Relaxed crystal structures

InSbS (C2/m), relaxed in rev-vdW-DF2:
{"group": "C2/m", "cell": {"a": 12.216, "b": 4.011, "c": 7.892, "beta": 113.87}, "sites": [["In", "4i", 0.1743, 0, 0.1036], ["Sb", "4i", 0.1565, 0, 0.4466], ["S", "4i", 0.3921, 0, 0.1196]]}

RbInTe (Cmcm), relaxed in rev-vdW-DF2:
{"group": "Cmcm", "cell": {"a": 4.465, "b": 19.154, "c": 5.551}, "sites": [["Rb", "4c", 0, 0.1734, 0.25], ["In", "4c", 0, 0.9712, 0.25], ["Te", "4c", 0, 0.3675, 0.25]]}

RbInTe (Pnma), relaxed in rev-vdW-DF2:
{"group": "Pnma", "cell": {"a": 8.289, "b": 4.602, "c": 12.407}, "sites": [["Rb", "4c", 0.4785, 0.25, 0.8024], ["In", "4c", 0.8321, 0.25, 0.0725], ["Te", "4c", 0.2109, 0.25, 0.0919]]}

InGaTe (P3m1), relaxed in rev-vdW-DF2:
{"group": "P3m1", "cell": {"a": 4.385, "c": 5.126}, "sites": [["In", "1a", 0, 0, 0], ["Ga", "1b", "1/3", "2/3", 0.3291], ["Te", "1c", "2/3", "1/3", 0.6322]]}

InGaTe (P21/m), relaxed in rev-vdW-DF2:
{"group": "P2_1/m", "cell": {"a": 4.247, "b": 5.009, "c": 8.087, "beta": 90.76}, "sites": [["In", "2e", 0.0309, 0.25, 0.3536], ["Ga", "2e", 0.9985, 0.25, 0.9595], ["Te", "2e", 0.4922, 0.25, 0.7324]]}

InSbSe (Pm), relaxed in rev-vdW-DF2:
{"group": "Pm", "cell": {"a": 6.853, "b": 4.103, "c": 7.508, "beta": 107.43}, "sites": [["In", "1a", 0, 0, 0], ["In", "1b", 0.4649, 0.5, 0.0225], ["Sb", "1a", 0.2039, 0, 0.3933], ["Sb", "1b", 0.5034, 0.5, 0.4085], ["Se", "1a", 0.5937, 0, 0.8589], ["Se", "1b", 0.0768, 0.5, 0.7998]]}

InSbSe (Pnma), relaxed in rev-vdW-DF2:
{"group": "Pnma", "cell": {"a": 16.91, "b": 4.195, "c": 5.02}, "sites": [["In", "4c", 0.3281, 0.25, 0.855], ["Sb", "4c", 0.4675, 0.25, 0.1679], ["Se", "4c", 0.1772, 0.25, 0.0137]]}

InSbSe (Pnma), relaxed in r2SCAN:
{"group": "Pnma", "cell": {"a": 16.962, "b": 4.152, "c": 5.268}, "sites": [["In", "4c", 0.3275, 0.25, 0.8647], ["Sb", "4c", 0.467, 0.25, 0.1573], ["Se", "4c", 0.1814, 0.25, 0.0453]]}

InSeS (P21/c), relaxed in rev-vdW-DF2:
{"group": "P2_1/c", "cell": {"a": 5.402, "b": 8.603, "c": 6.731, "beta": 92.18}, "sites": [["In", "4e", 0.0285, 0.0768, 0.2454], ["Se", "4e", 0.3524, 0.5997, 0.5392], ["S", "4e", 0.176, 0.1601, 0.5875]]}

SrInP (P4/nmm), relaxed in rev-vdW-DF2:
{"group": "P4/nmm", "origin": 2, "cell": {"a": 4.324, "c": 9.164}, "sites": [["Sr", "2c", 0.25, 0.25, 0.1632], ["In", "2c", 0.25, 0.25, 0.561], ["P", "2c", 0.25, 0.25, 0.8313]]}

InSeS (P21/c), relaxed in rev-vdW-DF2:
{"group": "P2_1/c", "cell": {"a": 5.326, "b": 4.115, "c": 16.735, "beta": 122.05}, "sites": [["In", "4e", 0.2221, 0.8886, 0.3529], ["Se", "4e", 0.16, 1.1617, 0.4865], ["S", "4e", 0.6653, 0.8905, 0.2106]]}

GaSeS (P21/c), relaxed in rev-vdW-DF2:
{"group": "P2_1/c", "cell": {"a": 5.589, "b": 3.781, "c": 14.597, "beta": 112.11}, "sites": [["Ga", "4e", 0.1523, 0.9185, 0.3417], ["Se", "4e", 0.2165, 0.8925, 0.5115], ["S", "4e", 0.718, 0.9211, 0.2246]]}
